Relaxed structures: P-3m1 MgCl2(0001) on P63mc ZnO(10-10)

3 cells of MgCl2(0001) on 2 of ZnO(10-10), with [01-10] along [1-21-3]; the film is strained by +3.2% and −4.1% in the plane and +0.3% along its normal. The learned potential PET-MAD placed the film on the substrate, for up to three pairs of terminations. DFT then relaxed up to 6 Å on each side of the interface, with the rest of the substrate held and the rest of the film rigid, and the same atoms of each slab alone.

The interface (24 Cl, 12 Mg, 32 O and 32 Zn atoms), relaxed in r2SCAN+rVV10:
100
Lattice="3.232 5.2019 0 -3.232 5.2019 0 0 0 57.6" pbc="T T F"
O -1.619 3.217 7.146
O 1.613 3.217 7.146
Zn -1.623 5.027 7.469
Zn 1.609 5.027 7.469
Zn -0.003 2.608 7.947
Zn -0.003 7.809 7.947
O -0.007 0.644 8.074
O -0.007 5.846 8.074
O -0.001 3.235 9.904
O -0.001 8.436 9.904
Zn -0.002 5.194 9.977
Zn -0.002 10.396 9.977
Zn -1.617 2.624 10.821
Zn 1.615 2.625 10.821
O -1.617 5.846 10.853
O 1.615 5.846 10.853
O -1.616 3.228 12.707
O 1.616 3.228 12.707
Zn -1.616 5.204 12.707
Zn 1.616 5.204 12.707
O 0 0.627 13.64
Zn 0 2.603 13.64
O 0 5.829 13.64
Zn 0 7.805 13.64
Zn 0 0.002 15.506
O 0 3.228 15.506
Zn 0 5.204 15.506
O 0 8.43 15.506
Zn -1.616 2.603 16.439
Zn 1.616 2.603 16.439
O -1.616 5.829 16.439
O 1.616 5.829 16.439
O -1.616 3.228 18.305
O 1.616 3.228 18.305
Zn -1.616 5.204 18.305
Zn 1.616 5.204 18.305
O 0 0.627 19.238
Zn 0 2.603 19.238
O 0 5.829 19.238
Zn 0 7.805 19.238
Zn 0 0.002 21.104
O 0 3.228 21.104
Zn 0 5.204 21.104
O 0 8.43 21.104
Zn -1.616 2.603 22.037
Zn 1.616 2.603 22.037
O -1.616 5.829 22.037
O 1.616 5.829 22.037
O -1.614 3.243 23.897
O 1.613 3.243 23.898
Zn -1.619 5.223 23.916
Zn 1.617 5.223 23.916
O -0.001 0.635 24.838
Zn -0.001 2.593 24.78
O -0.001 5.833 24.834
Zn 0 7.792 24.768
O -0.005 3.233 26.694
O 0.004 8.445 26.668
Zn 0.003 0.011 26.777
Zn -0.007 5.204 26.769
Zn -1.608 7.648 27.316
Zn 1.607 7.628 27.315
O -1.614 5.821 27.595
O 1.609 5.801 27.592
Cl -0.017 1.297 30.241
Cl -0.019 4.707 30.222
Cl -0.013 8.204 30.163
Mg -1.079 3.006 31.639
Mg 2.114 4.744 31.556
Mg -1.109 6.46 31.559
Cl 1.08 3.004 32.977
Cl -2.209 4.735 32.958
Cl 1.022 6.47 32.958
Cl -0.127 1.266 36.054
Cl -0.127 4.734 36.054
Cl -0.127 8.202 36.054
Mg -1.213 2.999 37.428
Mg 2.019 4.733 37.428
Mg -1.213 6.467 37.428
Cl 0.931 2.999 38.798
Cl -2.3 4.733 38.798
Cl 0.931 6.467 38.798
Cl -0.127 1.266 41.917
Cl -0.127 4.734 41.917
Cl -0.127 8.202 41.917
Mg -1.213 2.999 43.29
Mg 2.019 4.733 43.29
Mg -1.213 6.467 43.29
Cl 0.931 2.999 44.661
Cl -2.3 4.733 44.661
Cl 0.931 6.467 44.661
Cl -0.229 1.265 47.722
Cl -0.229 4.733 47.722
Cl -0.229 8.201 47.722
Mg -1.319 2.999 49.092
Mg 1.913 4.734 49.092
Mg -1.319 6.467 49.092
Cl 0.828 2.998 50.47
Cl -2.404 4.731 50.47
Cl 0.828 6.465 50.47

The strained slab of P-3m1 MgCl2(0001) alone (24 Cl and 12 Mg atoms), relaxed in r2SCAN+rVV10:
36
Lattice="3.232 5.2019 0 -3.232 5.2019 0 0 0 33.6" pbc="T T F"
Cl -0.019 1.27 6.675
Cl -0.019 4.737 6.675
Cl -0.017 8.207 6.676
Mg -1.105 3.005 8.06
Mg 2.126 4.74 8.057
Mg -1.105 6.474 8.058
Cl 1.037 3.004 9.43
Cl -2.193 4.739 9.43
Cl 1.038 6.471 9.43
Cl -0.129 1.265 12.509
Cl -0.129 4.732 12.509
Cl -0.129 8.2 12.509
Mg -1.215 2.998 13.882
Mg 2.017 4.732 13.882
Mg -1.215 6.466 13.882
Cl 0.93 2.997 15.253
Cl -2.302 4.731 15.253
Cl 0.93 6.465 15.253
Cl -0.129 1.265 18.372
Cl -0.129 4.732 18.372
Cl -0.129 8.2 18.372
Mg -1.215 2.998 19.745
Mg 2.017 4.732 19.745
Mg -1.215 6.466 19.745
Cl 0.93 2.997 21.116
Cl -2.302 4.731 21.116
Cl 0.93 6.465 21.116
Cl -0.23 1.264 24.176
Cl -0.23 4.732 24.176
Cl -0.23 8.2 24.176
Mg -1.321 2.998 25.547
Mg 1.911 4.732 25.547
Mg -1.321 6.466 25.547
Cl 0.827 2.996 26.925
Cl -2.405 4.73 26.925
Cl 0.827 6.464 26.925
